Relaxed structures: Pnnm NiSb2(101) on I4/mmm MoSi2(001)

1 cell of NiSb2(101) on 4 of MoSi2(001), with [10-1] along [100]; the film is strained by +1.6% and −0.8% in the plane and −0.2% along its normal. The learned potential PET-MAD placed the film on the substrate, for up to three pairs of terminations. DFT then relaxed up to 6 Å on each side of the interface, with the rest of the substrate held and the rest of the film rigid, and the same atoms of each slab alone.

The strained slab of Pnnm NiSb2(101) alone (8 Ni and 16 Sb atoms), relaxed in r2SCAN+rVV10:
24
Lattice="6.3958 0 0 0 6.3958 0 0 0 24" pbc="T T F"
Sb 6.205 2.541 6.956
Sb 3.007 3.866 6.956
Ni 2.006 1.657 7.692
Ni 5.204 4.75 7.692
Sb 4.311 0.708 8.072
Sb 1.114 5.7 8.072
Sb 1.765 2.563 9.934
Sb 4.963 3.844 9.933
Ni 4.034 1.576 10.567
Ni 0.836 4.831 10.568
Sb 6.339 0.72 11.228
Sb 3.142 5.687 11.227
Sb 3.942 2.535 12.951
Sb 0.746 3.871 12.952
Ni 6.198 1.634 13.709
Ni 3.001 4.776 13.705
Sb 2.118 0.684 14.138
Sb 5.316 5.723 14.14
Sb 5.271 2.507 16.038
Sb 2.07 3.901 16.037
Ni 1.14 1.55 16.193
Ni 4.336 4.857 16.192
Sb 3.331 0.653 17.081
Sb 0.131 5.754 17.081
